Relaxed point defects in Ba3BN3 (P4/mmm)

Each is one defect in a periodic cell, named by the atoms that it adds and removes. Nearby atoms may have rearranged, and its site needn't be the most stable one. Unless it was free, the lattice is the bulk crystal's, which may come from another functional.

N in place of one B atom (B7Ba24N25, charge +2), loosely relaxed in r2SCAN:
56
Lattice="-8.2544 -8.2544 0 8.2544 -8.2544 0 0 -8.2544 8.6707" pbc="T T T"
N 1.84 -14.475 0.006
N -2.279 -10.345 0
Ba -4.11 -8.252 0.01
N -2.278 -6.169 0.001
Ba -4.104 -4.128 0.002
N 1.843 -2.035 0.007
Ba 0.028 -8.253 0.118
Ba -2.106 -14.368 2.498
Ba 2.197 -14.348 2.485
Ba -6.058 -10.412 2.487
Ba 6.141 -10.398 2.487
Ba -2.023 -10.312 2.537
Ba 2.091 -10.314 2.525
Ba -2.026 -6.198 2.528
Ba 2.089 -6.201 2.532
N -4.083 -12.396 2.982
N 0.041 -12.436 2.979
N 4.172 -12.366 2.984
N -4.147 -8.255 2.98
N 0.039 -8.253 2.982
N 4.216 -8.254 2.98
N 0.041 -4.073 2.98
N 0.056 -16.508 3.148
B 0.037 -20.585 4.335
B -4.043 -16.509 4.335
N 0.053 -16.509 4.333
B 4.103 -16.51 4.334
B -4.088 -12.397 4.334
B 0.037 -12.434 4.333
B 4.168 -12.366 4.336
B 0.034 -8.254 4.334
N 0.054 -16.51 5.519
N 0.039 -20.586 5.69
N -4.04 -16.51 5.69
N 4.1 -16.51 5.689
N -4.084 -12.4 5.687
N 0.038 -12.435 5.688
N 4.173 -12.365 5.689
N 0.039 -8.255 5.686
Ba -6.155 -14.457 6.139
Ba 6.239 -14.453 6.127
Ba -2.015 -10.313 6.127
Ba 2.099 -10.311 6.141
Ba -2.106 -18.652 6.18
Ba 2.2 -18.669 6.184
Ba -2.102 -14.369 6.184
Ba 2.199 -14.349 6.18
Ba 0.031 -8.257 8.548
Ba -4.105 -20.631 8.666
Ba 0.022 -20.635 8.669
N 5.974 -18.594 8.665
N 1.841 -18.546 8.665
Ba 4.138 -16.514 8.657
N 1.845 -14.473 8.666
N 5.973 -14.422 8.663
Ba 0.013 -12.383 8.665

B in place of one N atom (B9Ba24N23, charge -2), loosely relaxed in r2SCAN:
56
Lattice="-8.2544 -8.2544 0 8.2544 -8.2544 0 0 -8.2544 8.6707" pbc="T T T"
N -1.95 -10.381 0.012
N -1.952 -6.128 0.011
Ba -0.018 -8.259 0.102
Ba -2.112 -14.431 2.481
Ba 2.046 -14.417 2.5
Ba -6.212 -10.346 2.49
Ba -2.101 -10.328 2.509
Ba 2.042 -10.332 2.498
Ba 6.143 -10.335 2.472
Ba -2.103 -6.181 2.514
Ba 2.043 -6.18 2.508
N -0.029 -12.322 2.928
N -4.096 -8.255 2.934
N 4.043 -8.254 2.919
N -0.029 -4.188 2.927
N -4.16 -12.384 3.034
N 4.095 -12.381 3.034
N -0.027 -8.254 3.046
B -0.04 -16.51 3.287
B -0.025 -12.355 4.279
B -4.123 -8.255 4.285
B 4.076 -8.254 4.271
B -0.024 -4.155 4.278
B -4.154 -12.389 4.386
B 4.101 -12.376 4.385
B -0.025 -8.254 4.393
B -0.022 -16.51 4.845
N -0.023 -20.653 5.632
N -4.176 -16.508 5.624
N 4.121 -16.509 5.639
N -0.024 -12.367 5.632
N -4.152 -12.394 5.738
N 4.102 -12.371 5.737
N -0.026 -8.254 5.743
Ba -2.014 -18.512 6.055
Ba 2 -18.514 6.06
Ba -2.012 -14.506 6.053
Ba 2.001 -14.501 6.051
Ba -6.207 -14.443 6.116
Ba 6.168 -14.443 6.109
Ba -2.082 -10.322 6.119
Ba 2.045 -10.323 6.128
N -0.022 -16.51 6.221
N -1.892 -22.684 8.593
Ba -0.038 -20.598 8.617
N -6.02 -18.549 8.613
Ba -4.141 -16.512 8.606
Ba 4.065 -16.513 8.617
N -6.022 -14.47 8.61
Ba -4.147 -12.389 8.616
Ba -0.039 -12.408 8.613
Ba 4.105 -12.367 8.611
N -1.891 -10.332 8.593
N 2.23 -18.573 8.667
N 2.231 -14.444 8.669
Ba -0.012 -8.263 8.659
